Relaxed surfaces of Sc2Hf3N4 (P-3m1)

Miller indices refer to the conventional cell with roughly a = 3.2 Å, c = 13.0 Å. A slab's termination, or an adsorbate's site, needn't be the most stable one. Unless it was free, the lattice is the bulk crystal's, which may come from another functional.

A (10-13) slab (15 Hf, 20 N and 10 Sc atoms), relaxed in r2SCAN:
45
Lattice="3.1994 0 0 1.5997 15.4016 0 0 0 24.9416" pbc="T T F"
N 1.6 1.799 7.577
Hf 3.199 3.251 7.576
Sc 3.199 0.159 7.766
N 3.199 13.938 7.768
N 3.199 10.876 7.946
N 3.199 7.641 8.023
Sc 1.599 9.253 8.046
Hf 1.599 12.441 7.959
Hf 1.599 6.144 8.123
N 3.199 0.275 9.916
Hf 1.599 1.885 9.879
N 1.6 12.481 10.039
Sc 3.199 14.161 10.078
N 1.6 9.365 10.203
Hf 3.2 10.899 10.216
N 1.6 6.14 10.3
Sc 3.199 7.722 10.311
Hf 3.199 4.528 10.363
Hf 3.199 0.384 12.21
N 3.199 14.19 12.292
N 3.199 10.998 12.404
Sc 1.6 12.648 12.386
N 3.199 7.842 12.538
Hf 1.6 9.42 12.471
N 3.199 4.65 12.649
Sc 1.6 6.192 12.555
Hf 1.6 3.054 12.732
Sc 3.2 11.118 14.631
N 1.6 12.7 14.642
Hf 3.199 14.312 14.578
Hf 3.199 7.941 14.726
N 1.6 9.475 14.739
Sc 3.2 4.679 14.864
N 1.6 6.359 14.903
N 1.6 3.164 15.026
Hf 3.2 1.554 15.063
Hf 1.6 12.696 16.819
Sc 1.6 9.587 16.895
N 3.199 11.199 16.918
Hf 1.6 6.399 16.983
N 3.199 7.964 16.995
Sc 1.6 3.279 17.176
N 3.199 4.902 17.174
Hf 1.6 0.187 17.366
N 3.2 1.639 17.365

A (10-14) slab (15 Hf, 20 N and 10 Sc atoms), relaxed in r2SCAN:
45
Lattice="3.1994 0 0 0 17.0572 0 0 0 24.561" pbc="T T F"
Hf 1.6 5.36 7.643
N 0 6.877 7.652
Sc 1.6 8.466 7.879
N 0 10.114 7.993
Hf 1.6 11.662 8.22
N 0 13.17 8.241
Sc 1.6 14.788 8.464
N 0 16.424 8.499
Hf 1.6 0.826 8.661
Hf 0 3.495 9.581
N 1.6 5.1 9.714
Sc 0 6.671 9.935
N 1.6 8.31 10.031
Hf 0 9.827 10.243
N 1.6 11.422 10.283
Sc 0 13.084 10.57
N 1.6 14.611 10.608
Hf 0 16.207 10.794
Hf 1.6 1.69 11.629
N 0 3.292 11.81
Sc 1.6 4.851 11.932
N 0 6.483 12.152
Hf 1.6 8.056 12.28
N 0 9.628 12.409
Sc 1.6 11.261 12.629
N 0 12.819 12.751
Hf 1.6 14.421 12.932
Hf 0 16.961 13.767
N 1.6 1.5 13.953
Sc 0 3.027 13.991
N 1.6 4.689 14.278
Hf 0 6.284 14.318
N 1.6 7.801 14.53
Sc 0 9.44 14.626
N 1.6 11.011 14.847
Hf 0 12.616 14.98
Hf 1.6 15.285 15.9
Sc 1.6 1.323 16.097
N 0 16.745 16.062
N 0 2.941 16.32
Hf 1.6 4.449 16.341
N 0 5.997 16.568
Sc 1.6 7.645 16.682
N 0 9.234 16.909
Hf 1.6 10.751 16.918

A (10-12) slab (12 Hf, 16 N and 8 Sc atoms), relaxed in r2SCAN:
36
Lattice="3.1994 0 0 0 14.1005 0 0 0 25.3533" pbc="T T F"
Hf 0 3.722 7.586
N 1.6 2.403 7.774
Sc 0 0.839 8.339
N 1.6 13.409 8.592
Hf 0 11.955 9.02
N 1.6 10.429 9.231
Sc 0 8.862 9.599
N 1.6 7.297 9.855
Hf 1.6 2.98 10.078
Hf 0 5.799 10.092
N 0 1.384 10.448
Sc 1.6 14.014 10.833
N 0 12.365 11.061
Hf 1.6 10.82 11.466
N 0 9.296 11.706
Sc 1.6 7.705 12.048
N 0 6.147 12.315
Hf 0 1.868 12.67
Hf 1.6 4.61 12.684
N 1.6 0.331 13.038
Sc 0 12.874 13.305
N 1.6 11.283 13.648
Hf 0 9.758 13.887
N 1.6 8.213 14.292
Sc 0 6.564 14.521
N 1.6 5.094 14.906
Hf 1.6 0.679 15.261
Hf 0 3.498 15.275
N 0 13.282 15.498
Sc 1.6 11.717 15.754
N 0 10.15 16.123
Hf 1.6 8.623 16.333
N 0 7.17 16.762
Sc 1.6 5.638 17.014
N 0 4.075 17.58
Hf 1.6 2.756 17.768
